Relaxed structures: Fm-3m BaF2(111) on R-3c NdAlO3(01-12)

5 cells of BaF2(111) on 3 of NdAlO3(01-12), with [1-21] along [2-201]; the film is strained by +3.3% and −0.7% in the plane and −0.9% along its normal. The learned potential PET-MAD placed the film on the substrate, for up to three pairs of terminations. DFT then relaxed up to 6 Å on each side of the interface, with the rest of the substrate held and the rest of the film rigid, and the same atoms of each slab alone.

The interface (30 Al, 30 Ba, 60 F, 30 Nd and 90 O atoms), relaxed in r2SCAN+rVV10:
240
Lattice="5.2762 5.3164 0 -10.5525 5.3164 0 0 0 53.76" pbc="T T F"
O -0.13 0.335 6.981
O -5.407 5.652 6.981
O -0.13 5.652 6.981
Nd -0.13 2.441 7.249
Nd -5.406 7.758 7.249
Nd -0.13 7.758 7.249
O -6.733 3.905 8.756
O -4.117 3.875 8.765
O -1.456 3.905 8.756
O 1.159 3.875 8.765
O 3.82 3.905 8.756
Al -5.413 5.244 8.777
Al -0.136 5.244 8.777
Al 5.14 5.244 8.777
O -4.117 9.191 8.765
O -1.438 1.403 9.048
O 1.202 1.379 9.042
O -6.714 6.719 9.048
O -4.074 6.695 9.042
O -1.438 6.719 9.048
O 1.202 6.695 9.042
Al -2.77 2.703 9.119
Al 2.506 2.703 9.119
Al -2.77 8.02 9.119
Nd -8.063 5.363 10.738
Nd -2.787 5.363 10.738
Nd 2.489 5.363 10.738
O -5.392 5.121 10.786
O -0.116 5.121 10.786
O -5.392 10.437 10.786
Nd -0.144 2.658 10.855
O -2.757 2.876 10.899
O 2.519 2.876 10.899
Nd -5.42 7.974 10.855
Nd -0.144 7.974 10.855
O -2.757 8.192 10.899
O -1.536 1.217 12.565
O 1.109 1.426 12.578
O -6.812 6.533 12.565
O -1.536 6.533 12.565
O -4.167 6.743 12.578
O 1.109 6.743 12.578
Al -2.759 2.658 12.742
Al 2.517 2.658 12.742
Al -5.397 5.316 12.742
Al -0.121 5.316 12.742
Al 5.155 5.316 12.742
Al -2.759 7.975 12.742
O -6.59 3.862 12.919
O -1.314 3.862 12.919
O -3.952 4.113 12.919
O 1.324 4.113 12.919
O -6.59 9.178 12.919
O -3.952 9.429 12.919
O -0.101 0.251 14.615
O -2.739 2.408 14.615
Nd -0.101 2.658 14.615
Nd -8.015 5.316 14.615
Nd -2.739 5.316 14.615
Nd 2.537 5.316 14.615
O -5.377 5.567 14.615
O -0.101 5.567 14.615
O -8.015 7.724 14.615
O -2.739 7.724 14.615
Nd -5.377 7.975 14.615
Nd -0.101 7.975 14.615
O -4.164 3.862 16.311
O 1.112 3.862 16.311
O -6.802 4.113 16.311
O -1.526 4.113 16.311
O 3.75 4.113 16.311
O -4.164 9.178 16.311
Al -2.719 2.658 16.487
Al 2.558 2.658 16.487
Al -5.357 5.316 16.487
Al -0.081 5.316 16.487
Al 5.196 5.316 16.487
Al -2.719 7.975 16.487
O -1.273 1.454 16.664
O -9.188 6.52 16.664
O -3.912 6.52 16.664
O 1.365 6.52 16.664
O -6.55 6.771 16.664
O -1.273 6.771 16.664
Nd -0.06 2.658 18.36
O -2.699 2.909 18.36
O 2.578 2.909 18.36
O -5.337 5.066 18.36
O -0.06 5.066 18.36
Nd -7.975 5.316 18.36
Nd -2.699 5.316 18.36
Nd 2.578 5.316 18.36
Nd -5.337 7.975 18.36
Nd -0.06 7.975 18.36
O -2.699 8.225 18.36
O -5.337 10.382 18.36
O -1.486 1.204 20.055
O 1.152 1.454 20.055
O -6.762 6.52 20.055
O -1.486 6.52 20.055
O -4.124 6.771 20.055
O 1.152 6.771 20.055
Al -2.666 2.651 20.228
Al 2.598 2.659 20.222
Al -5.318 5.316 20.24
Al -0.037 5.314 20.245
Al 5.236 5.312 20.248
Al -2.678 7.98 20.208
O -6.506 3.861 20.393
O -1.229 3.86 20.413
O -3.858 4.112 20.434
O 1.411 4.122 20.433
O -6.512 9.176 20.406
O -3.867 9.444 20.424
Nd -5.263 2.654 22.049
O -2.682 7.727 22.034
O -2.632 2.374 22.094
Nd 0.014 2.632 22.078
O -5.325 5.549 22.116
O -0.042 5.565 22.132
O -7.969 7.739 22.084
Nd -5.281 7.967 22.074
O -0.065 0.211 22.162
Nd -7.914 5.307 22.204
Nd -2.63 5.293 22.171
Nd 2.666 5.284 22.198
O -4.01 3.92 23.745
O -1.302 3.945 23.804
O -6.623 3.952 23.813
Al -2.651 7.947 23.798
Al 2.588 2.613 23.91
Al -2.649 2.664 23.913
O 1.284 3.962 23.854
O -3.995 9.218 23.86
O -6.632 9.258 23.921
Al -5.275 5.317 24.026
Al -0.041 5.39 24.037
O 1.252 1.389 24.147
O -6.596 6.705 24.052
O -3.954 6.692 24.087
O -1.302 6.764 24.107
Al -10.513 5.302 24.178
O 1.332 6.682 24.156
O -1.328 1.357 24.255
Nd -5.349 7.857 25.542
Nd -5.292 2.79 25.56
Nd -0.049 2.851 25.578
F -2.632 2.908 25.931
O -5.233 5.128 25.883
O 0.011 5.178 25.907
F 2.5 2.842 26.029
O -5.302 10.238 26.069
Ba 2.668 5.512 26.258
F -2.096 8.049 26.889
F -5.904 7.338 27.81
F 0.517 7.564 27.886
F -0.173 3.195 27.955
Ba -1.313 5.68 27.987
Ba -5.263 4.848 28.346
Ba -4.422 9.35 28.512
Ba 2.133 2.279 28.638
F 3.482 4.362 28.951
F -7.537 5.252 29.241
F -3.492 6.513 29.176
F 0.462 0.799 29.933
F -0.91 5.605 30.666
F -5.208 4.551 30.992
F 2.227 2.601 31.145
F -4.205 8.813 31.054
F -2.207 1.565 31.204
Ba -0.315 3.135 31.823
Ba 3.915 4.474 31.755
Ba -7.753 5.367 31.906
Ba -3.5 6.408 31.859
Ba 0.722 7.434 31.901
F 0.395 0.761 32.725
F -2.771 3.951 32.725
F 1.45 5.014 32.725
F -5.937 7.141 32.725
F -1.716 8.204 32.725
F -0.329 3.215 34.515
F 3.892 4.278 34.515
F -7.716 5.341 34.515
F -3.495 6.405 34.515
F 0.726 7.468 34.515
Ba 0.384 0.748 35.381
Ba -2.781 3.938 35.381
Ba 1.44 5.001 35.381
Ba -5.947 7.127 35.381
Ba -1.726 8.191 35.381
F -2.068 1.47 36.246
F 2.153 2.533 36.246
F -5.234 4.66 36.246
F -1.012 5.723 36.246
F -4.178 8.913 36.246
F 0.375 0.734 38.036
F -2.791 3.924 38.036
F 1.43 4.987 38.036
F -5.957 7.114 38.036
F -1.736 8.177 38.036
Ba -2.078 1.457 38.902
Ba 2.143 2.52 38.902
Ba -5.244 4.646 38.902
Ba -1.023 5.71 38.902
Ba -4.188 8.899 38.902
F -0.309 3.242 39.767
F 3.912 4.306 39.767
F -7.696 5.369 39.767
F -3.475 6.432 39.767
F 0.746 7.495 39.767
F -2.088 1.443 41.556
F 2.133 2.506 41.556
F -5.253 4.633 41.556
F -1.032 5.696 41.556
F -4.198 8.886 41.556
Ba -0.322 3.232 42.434
Ba 3.899 4.295 42.434
Ba -7.709 5.359 42.434
Ba -3.488 6.422 42.434
Ba 0.733 7.485 42.434
F 0.398 0.768 43.319
F -2.768 3.958 43.319
F 1.454 5.021 43.319
F -5.933 7.148 43.319
F -1.712 8.211 43.319
F -0.324 3.22 45.066
F 3.897 4.283 45.066
F -7.711 5.346 45.066
F -3.49 6.409 45.066
F 0.731 7.473 45.066
Ba 0.387 0.75 45.948
Ba -2.778 3.94 45.948
Ba 1.443 5.003 45.948
Ba -5.944 7.13 45.948
Ba -1.723 8.193 45.948
F -2.066 1.468 46.737
F 2.155 2.531 46.737
F -5.232 4.658 46.737
F -1.011 5.721 46.737
F -4.177 8.911 46.737

The strained slab of Fm-3m BaF2(111) alone (30 Ba and 60 F atoms), relaxed in r2SCAN+rVV10:
90
Lattice="5.2762 5.3164 0 -10.5525 5.3164 0 0 0 33.6" pbc="T T F"
F 0.349 0.582 7.205
F -2.817 3.771 7.205
F 1.404 4.834 7.206
F -5.983 6.961 7.205
F -1.761 8.025 7.205
Ba -2.112 1.294 7.994
Ba 2.108 2.358 7.995
Ba -5.276 4.486 7.994
Ba -1.057 5.548 7.995
Ba -4.222 8.74 7.996
F -0.34 3.083 8.875
F 3.882 4.145 8.875
F -7.728 5.211 8.876
F -3.505 6.272 8.876
F 0.717 7.334 8.875
F -2.114 1.289 10.622
F 2.102 2.356 10.622
F -5.283 4.479 10.621
F -1.06 5.544 10.621
F -4.226 8.732 10.623
Ba -0.344 3.076 11.508
Ba 3.874 4.139 11.51
Ba -7.733 5.202 11.509
Ba -3.512 6.266 11.508
Ba 0.709 7.329 11.508
F 0.37 0.615 12.384
F -2.796 3.804 12.384
F 1.425 4.868 12.384
F -5.961 6.994 12.384
F -1.74 8.057 12.384
F -0.353 3.068 14.173
F 3.868 4.131 14.173
F -7.74 5.195 14.173
F -3.519 6.258 14.173
F 0.702 7.321 14.173
Ba 0.36 0.601 15.039
Ba -2.806 3.791 15.039
Ba 1.415 4.854 15.039
Ba -5.971 6.981 15.039
Ba -1.75 8.044 15.039
F -2.092 1.323 15.905
F 2.129 2.387 15.905
F -5.258 4.513 15.905
F -1.037 5.577 15.905
F -4.202 8.766 15.905
F 0.35 0.587 17.694
F -2.815 3.777 17.694
F 1.406 4.84 17.694
F -5.981 6.967 17.694
F -1.76 8.03 17.694
Ba -2.102 1.31 18.56
Ba 2.119 2.373 18.56
Ba -5.268 4.5 18.56
Ba -1.047 5.563 18.56
Ba -4.213 8.753 18.56
F -0.333 3.095 19.425
F 3.888 4.159 19.425
F -7.72 5.222 19.425
F -3.499 6.285 19.425
F 0.722 7.349 19.425
F -2.112 1.296 21.215
F 2.109 2.359 21.215
F -5.278 4.486 21.215
F -1.057 5.549 21.215
F -4.222 8.739 21.215
Ba -0.347 3.085 22.092
Ba 3.874 4.149 22.092
Ba -7.733 5.212 22.092
Ba -3.512 6.275 22.092
Ba 0.709 7.338 22.092
F 0.374 0.621 22.978
F -2.792 3.811 22.978
F 1.429 4.874 22.978
F -5.958 7.001 22.978
F -1.737 8.064 22.978
F -0.348 3.073 24.724
F 3.873 4.136 24.724
F -7.735 5.199 24.724
F -3.514 6.263 24.724
F 0.707 7.326 24.724
Ba 0.363 0.603 25.607
Ba -2.803 3.793 25.607
Ba 1.418 4.856 25.607
Ba -5.968 6.983 25.607
Ba -1.747 8.046 25.607
F -2.091 1.321 26.395
F 2.13 2.385 26.395
F -5.256 4.511 26.395
F -1.035 5.574 26.395
F -4.201 8.764 26.395
